Relaxed surfaces of GeHg3Li2Cd6Te4Se8 (P222)

Miller indices refer to the conventional cell with roughly a = 6.1 Å, b = 6.1 Å, c = 18.5 Å. A slab's termination, or an adsorbate's site, needn't be the most stable one. Unless it was free, the lattice is the bulk crystal's, which may come from another functional.

A (001) slab (6 Cd, 1 Ge, 3 Hg, 2 Li, 8 Se and 4 Te atoms), relaxed in r2SCAN+rVV10 with the first 14 atoms held:
24
Lattice="6.1254 0 0 0 6.1571 0 0 0 32.6298" pbc="T T F"
Se 1.517 1.522 11.381
Se 4.608 4.635 11.381
Cd 3.063 0 12.89
Cd 0 3.079 12.89
Se 4.608 1.522 14.399
Se 1.517 4.635 14.399
Cd 3.063 3.079 15.86
Cd 0 0 15.956
Se 1.463 1.663 17.427
Se 4.662 4.494 17.427
Hg 3.063 0 18.59
Li 0 3.079 18.833
Te 4.712 1.47 20.522
Te 1.413 4.687 20.522
Hg 3.063 0 8.134
Se 4.779 1.741 8.28
Se 1.346 4.416 8.28
Cd 0 0 9.824
Cd 3.063 3.079 9.876
Ge 0 0 22.124
Hg 3.063 3.079 22.181
Te 1.593 1.205 23.776
Te 4.532 4.952 23.776
Li 0 3.079 24.522

A (102) slab (24 Cd, 4 Ge, 12 Hg, 8 Li, 32 Se and 16 Te atoms), relaxed in r2SCAN+rVV10 with the first 32 atoms held:
96
Lattice="12.3141 0 0 0 22.182 0 0 0 24.5929" pbc="T T F"
Cd 3.079 0.158 10.656
Cd 9.236 0.158 10.656
Se 4.494 8.916 11.029
Se 10.651 8.916 11.029
Se 1.663 20.15 11.124
Se 7.82 20.15 11.124
Cd 0 6.881 11.437
Cd 6.157 6.881 11.437
Li 3.079 18.17 11.568
Li 9.236 18.17 11.568
Se 4.635 4.745 11.842
Se 10.793 4.745 11.842
Te 1.47 15.981 11.812
Te 7.627 15.981 11.812
Cd 0 2.634 12.296
Cd 6.157 2.634 12.296
Hg 3.079 13.725 12.296
Hg 9.236 13.725 12.296
Se 4.635 0.522 12.751
Se 10.793 0.522 12.751
Te 1.47 11.468 12.78
Te 7.627 11.468 12.78
Li 3.079 9.279 13.025
Li 9.236 9.279 13.025
Cd 0 20.568 13.156
Cd 6.157 20.568 13.156
Se 1.663 7.299 13.469
Se 7.82 7.299 13.469
Se 4.494 18.533 13.564
Se 10.651 18.533 13.564
Cd 3.079 5.109 13.937
Cd 9.236 5.109 13.937
Se 4.398 4.025 7.261
Te 0.977 14.989 7.499
Te 7.415 15.204 7.47
Se 10.53 3.677 7.594
Se 1.266 10.706 8.098
Li 8.574 12.893 8.177
Cd 0.024 5.163 8.291
Se 7.681 10.62 8.254
Li 2.517 12.805 8.28
Hg 2.983 16.507 8.262
Se 4.33 21.991 8.286
Cd 5.593 2.163 8.399
Se 10.561 21.704 8.439
Cd 11.846 1.701 8.741
Se 7.409 6.349 9.166
Cd 2.725 9.022 9.206
Te 10.559 17.472 9.206
Cd 8.706 8.539 9.341
Se 1.727 6.527 9.438
Cd 3.406 4.381 9.54
Te 4.932 17.767 9.483
Hg 6.091 20.848 9.519
Ge 6.25 15.475 9.629
Hg 11.945 19.822 9.585
Cd 9.053 4.442 9.765
Ge 12.123 15.517 9.811
Te 10.699 13.322 9.956
Te 4.629 13.395 9.994
Se 7.609 2.191 10.122
Se 1.583 2.337 10.197
Hg 6.148 10.894 10.275
Hg 12.284 10.92 10.368
Hg 6.127 16.529 14.225
Hg 12.305 16.555 14.318
Se 7.74 2.93 14.396
Se 1.452 3.076 14.471
Te 4.542 14.128 14.637
Te 10.786 14.055 14.599
Cd 2.896 0.826 14.828
Ge 5.966 11.932 14.782
Hg 5.788 7.628 15.007
Ge 0.093 11.974 14.964
Cd 9.563 0.886 15.052
Hg 12.248 6.601 15.074
Te 11.089 9.683 15.11
Se 7.884 20.922 15.155
Cd 2.549 18.91 15.252
Te 4.402 9.977 15.387
Cd 8.882 18.428 15.387
Se 1.252 21.101 15.427
Cd 5.689 3.567 15.852
Cd 11.75 3.104 16.194
Se 4.404 5.745 16.154
Cd 6.182 0.104 16.302
Se 10.487 5.459 16.307
Hg 9.14 10.942 16.331
Li 8.674 14.644 16.313
Se 1.523 16.829 16.339
Li 2.417 14.556 16.416
Se 7.423 16.743 16.495
Se 4.373 1.59 16.999
Te 1.258 12.245 17.123
Te 7.134 12.46 17.094
Se 10.555 1.242 17.332

A (110) slab (18 Cd, 3 Ge, 9 Hg, 6 Li, 24 Se and 12 Te atoms), relaxed in r2SCAN+rVV10 with the first 24 atoms held:
72
Lattice="8.685 0 0 0 18.4921 0 0 0 25.5046" pbc="T T F"
Te 4.41 1.614 11.532
Se 4.373 7.737 11.643
Se 8.583 13.783 11.626
Li 6.547 3.303 11.665
Hg 2.205 3.546 11.665
Se 0.036 7.737 11.688
Cd 2.205 9.246 11.665
Cd 6.547 9.246 11.665
Se 4.512 13.783 11.705
Hg 2.205 14.946 11.665
Li 6.547 15.189 11.665
Te -0.001 1.614 11.798
Se 6.519 4.709 13.701
Ge 0.045 0 13.837
Hg 4.387 0 13.837
Cd 0.045 6.18 13.837
Cd 4.387 6.276 13.837
Se 2.194 10.755 13.834
Se 6.581 10.755 13.839
Cd 4.387 12.216 13.837
Cd 0.045 12.312 13.837
Te 6.691 16.878 13.802
Te 2.083 16.878 13.872
Se 2.256 4.709 13.972
Te 0.061 1.548 6.9
Se 4.16 13.48 7.066
Se 4.357 7.653 7.15
Se 8.663 7.685 7.157
Hg 6.54 14.063 7.244
Se 0.297 13.797 7.252
Te 4.329 1.358 7.419
Li 2.39 15.198 7.36
Cd 2.176 8.84 7.844
Li 2.134 2.873 7.901
Cd 6.497 8.891 7.883
Hg 6.695 2.864 8.048
Hg 8.58 0.067 9.204
Se 2.125 4.794 9.42
Cd 4.326 6.255 9.37
Cd 8.645 6.313 9.391
Cd 0.086 12.335 9.386
Cd 4.336 12.39 9.42
Te 6.404 16.784 9.442
Te 2.251 16.894 9.501
Ge 4.387 18.388 9.499
Se 2.217 10.788 9.565
Se 6.544 10.859 9.573
Se 6.504 4.806 9.742
Te 0.037 1.659 15.848
Hg 6.613 14.893 15.883
Se 0.037 7.739 16.002
Se 4.408 7.751 16.035
Cd 2.218 9.27 16.038
Se 4.248 13.876 15.96
Li 2.225 3.37 16.136
Hg 6.624 3.997 16.097
Cd 6.568 9.303 16.07
Se 0.248 13.81 16.083
Te 4.444 1.605 16.238
Li 2.22 15.345 16.182
Cd 0.056 11.747 17.647
Cd 4.384 11.841 17.573
Hg 8.668 18.121 17.641
Ge 4.354 18.111 17.719
Cd 4.296 5.822 17.771
Cd 0.195 5.868 17.783
Se 2.253 10.586 18.331
Se 6.533 10.642 18.348
Se 2.228 4.48 18.404
Se 6.597 4.687 18.515
Te 6.361 16.786 18.49
Te 2.324 16.902 18.62

A (013) slab (18 Cd, 3 Ge, 9 Hg, 6 Li, 24 Se and 12 Te atoms), relaxed in r2SCAN+rVV10 with the first 24 atoms held:
72
Lattice="6.1254 0 0 0 26.137 0 0 0 25.7547" pbc="T T F"
Li 0 21.918 11.546
Te 4.712 19.586 11.602
Se 4.662 23.912 11.554
Se 4.608 2.168 11.668
Cd 0 4.336 11.703
Se 4.608 6.504 11.738
Cd 0 8.681 11.714
Ge 0 17.405 11.703
Cd 0 26.129 11.691
Te 4.712 15.224 11.803
Se 4.662 10.898 11.851
Li 0 12.892 11.859
Hg 3.063 24.265 13.553
Cd 3.063 2.235 13.801
Se 1.463 0.126 13.908
Se 1.517 4.369 13.871
Cd 3.063 6.512 13.881
Se 1.517 8.655 13.891
Se 1.463 12.898 13.854
Te 1.413 17.302 13.883
Hg 3.063 19.581 13.881
Te 1.413 21.859 13.878
Cd 3.063 10.789 13.96
Hg 3.063 14.896 14.209
Se 4.686 19.683 6.986
Te 4.47 15.044 7.079
Se 4.553 24.028 7.128
Se 4.486 2.203 7.188
Se 4.502 6.576 7.232
Te 4.507 10.864 7.237
Li 6.016 8.454 7.597
Li 5.59 17.514 7.677
Cd 5.797 21.89 7.835
Cd 5.735 0.077 7.886
Cd 5.682 4.406 7.866
Ge 5.602 12.973 7.942
Hg 3.139 20.041 8.942
Cd 3.157 24.069 9.344
Cd 3.125 2.223 9.432
Cd 3.193 6.46 9.457
Se 1.445 8.499 9.507
Te 1.445 12.858 9.505
Te 1.428 17.577 9.531
Se 1.586 0.041 9.565
Se 1.554 4.344 9.565
Hg 2.979 15.265 9.568
Se 1.561 21.939 9.643
Hg 3.254 10.239 9.832
Se 4.683 2.067 15.904
Te 4.85 24.08 15.875
Se 4.639 6.491 16.002
Cd 0.011 4.266 16.096
Cd 0.052 8.643 16.136
Se 4.657 10.839 16.054
Ge 6.095 21.817 16.051
Li 0.31 0.274 16.199
Cd 0.076 13 16.158
Se 4.736 15.24 16.156
Te 4.714 19.595 16.179
Li 0.055 17.249 16.368
Hg 2.769 2.316 17.614
Cd 2.632 6.534 17.635
Hg 2.79 24.343 17.64
Cd 2.65 10.814 17.697
Cd 2.716 15.079 17.758
Hg 2.372 19.402 17.826
Se 1.39 4.403 18.337
Te 1.249 21.891 18.293
Se 1.407 8.679 18.384
Se 1.418 12.967 18.416
Se 1.401 17.181 18.455
Te 1.417 0.184 18.747
